Relaxed surfaces of Na2SiTeO6 (R3)

Miller indices refer to the conventional cell with roughly a = 5.0 Å, c = 16.1 Å. A slab's termination, or an adsorbate's site, needn't be the most stable one. Unless it was free, the lattice is the bulk crystal's, which may come from another functional.

A (11-20) slab (10 Na, 30 O, 5 Si and 5 Te atoms), relaxed in r2SCAN with the first 16 atoms held:
50
Lattice="6.02 0 0 1.8963 7.5808 0 0 0 26.8425" pbc="T T F"
O 5.034 4.256 11.5
O 6.232 2.054 11.777
O 3.686 6.735 11.959
O 1.595 3.902 12.392
O 6.013 6.846 12.485
O 2.894 1.514 12.85
Te 1.205 2.293 13.406
Na 3.929 3.775 13.406
Na 1.869 5.929 13.406
Si 4.585 7.406 13.406
O 1.076 0.466 13.991
O 4.17 5.845 14.269
O 5.748 2.944 14.45
O 3.657 0.112 14.884
O 2.055 3.056 14.976
O 6.852 5.304 15.341
O 1.253 3.682 7.212
O 5.451 6.688 7.326
Na 4.988 4.449 7.714
Na 1.545 6.063 7.921
O 3.145 1.654 8.013
Te 1.477 2.421 8.497
Si 4.752 7.515 8.469
O 1.136 0.499 8.594
O 5.861 2.902 9.433
O 4.068 5.949 9.353
O 3.726 0.134 9.94
O 2.135 3.107 10.114
O 6.815 5.297 10.283
Na 1.972 7.522 10.703
Na 4.024 2.19 10.86
Si 6.642 3.627 10.934
Te 5.148 6.08 10.919
Si 6.652 3.627 15.886
Te 5.18 6.089 15.891
Na 7.868 7.468 15.95
Na 3.871 2.167 16.084
O 5.076 4.275 16.558
O 6.171 2.019 16.701
O 3.656 6.648 16.935
O 1.615 3.812 17.38
O 5.984 6.987 17.388
O 2.88 1.491 18.178
Te 1.089 2.209 18.326
Si 4.406 7.338 18.33
O 0.862 0.38 18.822
Na 4.493 4.275 18.932
Na 7.078 6.404 19.319
O 4.755 6.403 19.552
O 6.303 3.05 19.702

A (11-20) slab (16 Na, 48 O, 8 Si and 8 Te atoms), relaxed in r2SCAN with the first 26 atoms held:
80
Lattice="6.02 0 0 1.8963 7.5808 0 0 0 34.3162" pbc="T T F"
O 1.076 0.466 13.991
O 4.17 5.845 14.269
O 5.748 2.944 14.45
O 3.657 0.112 14.884
O 2.055 3.056 14.976
O 6.852 5.304 15.341
Na 3.931 2.138 15.897
Si 6.647 3.615 15.897
Te 5.163 6.083 15.897
Na 7.888 7.565 15.897
O 5.034 4.256 16.482
O 6.232 2.054 16.76
O 3.686 6.735 16.941
O 1.595 3.902 17.375
O 6.013 6.846 17.467
O 2.894 1.514 17.832
Te 1.205 2.293 18.389
Na 3.929 3.775 18.389
Na 1.869 5.929 18.389
Si 4.585 7.406 18.389
O 1.076 0.466 18.973
O 4.17 5.845 19.251
O 5.748 2.944 19.433
O 3.657 0.112 19.866
O 2.055 3.056 19.958
O 6.852 5.304 20.324
O 1.277 3.689 7.218
O 5.449 6.686 7.339
Na 4.992 4.446 7.723
Na 1.547 6.056 7.92
O 3.161 1.658 8.034
Te 1.493 2.431 8.508
Si 4.749 7.518 8.477
O 1.142 0.507 8.589
O 5.873 2.902 9.429
O 4.043 5.938 9.358
O 3.706 0.121 9.955
O 2.145 3.128 10.126
O 6.795 5.298 10.284
Na 1.962 7.504 10.68
Na 4.035 2.18 10.846
Si 6.647 3.63 10.94
Te 5.12 6.062 10.924
O 5.032 4.226 11.496
O 6.27 2.034 11.752
O 3.665 6.75 11.969
O 1.55 3.936 12.424
O 5.991 6.813 12.484
O 2.898 1.52 12.84
Te 1.206 2.291 13.406
Na 3.916 3.771 13.413
Na 1.859 5.97 13.401
Si 4.582 7.408 13.407
Na 3.953 2.149 20.852
Si 6.652 3.622 20.879
Te 5.165 6.081 20.881
Na 7.896 7.543 20.897
O 5.033 4.254 21.476
O 6.269 2.045 21.752
O 3.712 6.781 21.933
O 1.592 3.933 22.339
O 6.044 6.825 22.452
O 2.959 1.52 22.794
Te 1.28 2.313 23.353
Na 3.971 3.678 23.447
Si 4.641 7.431 23.361
Na 1.859 5.973 23.561
O 1.186 0.51 24.045
O 4.155 5.825 24.18
O 5.784 2.866 24.413
O 3.738 0.033 24.848
O 2.094 3.223 24.838
O 6.9 5.298 25.645
Si 6.536 3.566 25.797
Te 5.108 6.014 25.797
O 4.887 4.183 26.294
Na 0.607 0.506 26.412
Na 3.19 2.629 26.776
O 0.881 2.637 27.018
O 4.31 6.856 27.177
